Relaxed surfaces of NiPdTe (Pnma)

Miller indices refer to the conventional cell with roughly a = 8.3 Å, b = 3.8 Å, c = 6.2 Å. A slab's termination, or an adsorbate's site, needn't be the most stable one. Unless it was free, the lattice is the bulk crystal's, which may come from another functional.

A (110) slab (16 Ni, 16 Pd and 16 Te atoms), relaxed in PBEsol:
48
Lattice="6.2315 0 0 0 9.1184 0 0 0 27.3647" pbc="T T F"
Te 4.518 3.435 7.105
Te 2.054 0.573 7.629
Pd 0.648 2.709 7.818
Pd 4.888 0.883 8.126
Ni 5.744 5.115 8.35
Te 4.815 7.377 8.612
Ni 3.034 2.561 8.916
Pd 2.394 6.828 9.339
Ni 0.565 8.661 9.284
Te 1.474 4.4 9.613
Ni 3.067 0.195 9.926
Pd 4.01 4.767 10.223
Ni 0.006 6.406 10.473
Pd 0.972 1.759 10.582
Te 4.615 2.174 10.779
Ni 6.217 4.089 11.57
Te 1.587 8.216 11.569
Pd 5.214 8.742 11.578
Pd 2.158 5.563 12.272
Ni 3.056 1.068 12.381
Te 4.765 6.112 12.451
Te 1.512 2.912 13.108
Pd 4.091 3.47 13.278
Ni 3.225 7.856 13.403
Ni 0.109 4.927 13.961
Pd 0.975 0.194 14.087
Te 4.628 0.752 14.257
Te 1.649 6.67 14.913
Ni 6.172 2.596 14.984
Pd 5.274 7.219 15.093
Pd 2.098 4.041 15.787
Te 4.703 4.566 15.796
Ni 3.101 8.693 15.795
Te 1.499 1.49 16.585
Pd 4.088 1.905 16.783
Ni 3.121 6.376 16.892
Pd 0.894 8.015 17.142
Ni 6.183 3.469 17.439
Te 4.59 8.383 17.752
Pd 5.51 5.954 18.026
Ni 3.681 4.121 18.081
Ni 6.15 1.103 18.449
Te 1.699 5.405 18.752
Ni 2.628 7.668 19.015
Pd 1.772 2.78 19.239
Pd 3.763 0.955 19.547
Te 5.17 3.09 19.735
Te 1.403 0.229 20.259

A (100) slab (8 Ni, 8 Pd and 8 Te atoms), relaxed in PBEsol:
24
Lattice="3.748 0 0 0 6.2315 0 0 0 29.3765" pbc="T T F"
Te 0.937 1.712 7.135
Ni 2.811 3.227 7.676
Pd 0.937 5.312 7.885
Pd 2.811 0.928 9.141
Ni 0.937 3.035 9.34
Te 2.811 4.607 9.772
Te 0.937 1.468 11.286
Ni 2.811 6.141 11.732
Pd 0.937 4.041 11.899
Pd 2.811 2.141 13.322
Ni 0.937 0.057 13.47
Te 2.811 4.722 13.924
Te 0.937 1.606 15.452
Ni 2.811 3.172 15.906
Pd 0.937 5.256 16.055
Pd 2.811 0.925 17.477
Ni 0.937 3.025 17.644
Te 2.811 4.584 18.09
Te 0.937 1.491 19.605
Ni 2.811 6.15 20.037
Pd 0.937 4.044 20.235
Pd 2.811 2.196 21.491
Ni 0.937 0.111 21.701
Te 2.811 4.828 22.242

A (210) slab (16 Ni, 16 Pd and 16 Te atoms), relaxed in PBEsol with the first 20 atoms held:
48
Lattice="6.2315 0 0 0 11.1932 0 0 0 25.6433" pbc="T T F"
Pd 0.945 1.73 11.208
Te 1.486 4.57 11.246
Pd 2.171 7.327 11.208
Te 1.63 10.167 11.246
Te 4.602 2.18 11.614
Te 4.746 7.776 11.614
Pd 4.061 5.02 11.651
Pd 5.286 10.616 11.651
Ni 3.037 0.593 12.707
Ni 0.079 6.19 12.707
Ni 6.152 3.646 12.936
Ni 3.195 9.243 12.936
Te 1.486 2.06 14.029
Pd 2.171 4.817 13.992
Te 1.63 7.657 14.029
Pd 0.945 10.413 13.992
Pd 4.061 2.51 14.435
Te 4.746 5.266 14.397
Pd 5.286 8.106 14.435
Te 4.602 10.863 14.397
Ni 6.12 8.449 7.662
Te 1.825 1.725 8.118
Te 1.522 6.782 8.254
Te 4.671 10.277 8.51
Pd 0.817 4.026 8.74
Pd 2.27 9.297 8.718
Te 4.551 4.669 8.773
Pd 5.22 1.891 8.911
Pd 4.069 7.275 8.923
Ni 0.595 11.144 9.235
Ni 3.036 3.068 9.914
Ni 3.15 0.512 9.997
Ni 6.217 8.735 9.968
Ni 6.18 6.175 10.117
Ni 3.064 9.258 15.526
Ni 0.035 3.728 15.647
Ni 6.151 1.171 15.729
Ni 3.101 6.698 15.675
Ni 3.711 4.289 16.408
Pd 2.104 2.349 16.733
Pd 0.953 8.158 16.721
Pd 3.932 0.214 16.904
Pd 5.386 6.136 16.926
Te 1.435 10.764 16.871
Te 1.555 5.156 17.133
Te 4.638 8.651 17.39
Te 4.94 2.515 17.525
Ni 3.004 6.984 17.982

A (111) slab (16 Ni, 16 Pd and 16 Te atoms), relaxed in PBEsol:
48
Lattice="7.2718 0 0 1.9318 8.9114 0 0 0 25.3861" pbc="T T F"
Te 2.302 3.25 7.214
Te 6 4.765 7.463
Ni 7.26 2.671 7.939
Pd 7.485 6.914 7.891
Ni 4.937 6.982 8.113
Pd 4.634 2.32 8.214
Pd 1.992 0.818 8.272
Ni 3.725 4.831 8.569
Te 2.634 7.281 8.559
Ni 6.639 0.458 8.756
Te 6.218 8.814 9.114
Pd 1.037 4.71 9.251
Te 0.529 2.168 10.261
Pd 5.751 5.797 10.284
Te 4.172 3.622 10.695
Ni 3.007 5.981 10.691
Ni 5.483 1.506 10.794
Pd 2.758 1.166 11.288
Pd 2.093 8.507 11.279
Ni 6.603 8.193 11.538
Ni 1.904 3.755 11.647
Te 7.982 6.072 11.625
Pd 6.377 3.678 12.228
Te 4.356 7.486 12.193
Te 5.868 1.076 13.193
Pd 3.847 4.884 13.158
Ni 1.049 4.807 13.74
Ni 3.622 0.369 13.848
Te 2.242 2.49 13.762
Pd 0.86 0.055 14.107
Pd 7.467 7.396 14.098
Ni 4.742 7.056 14.592
Ni 7.217 2.581 14.695
Te 6.052 4.94 14.691
Pd 4.474 2.765 15.102
Te 2.424 6.394 15.125
Pd 1.916 3.853 16.135
Te 5.939 8.66 16.273
Ni 3.586 8.104 16.63
Te 0.319 1.281 16.827
Ni 6.499 3.731 16.817
Pd 8.232 7.744 17.114
Pd 5.591 6.242 17.173
Ni 5.287 1.58 17.273
Ni 2.965 5.891 17.447
Pd 2.739 1.648 17.495
Te 4.224 3.797 17.923
Te 7.922 5.313 18.172
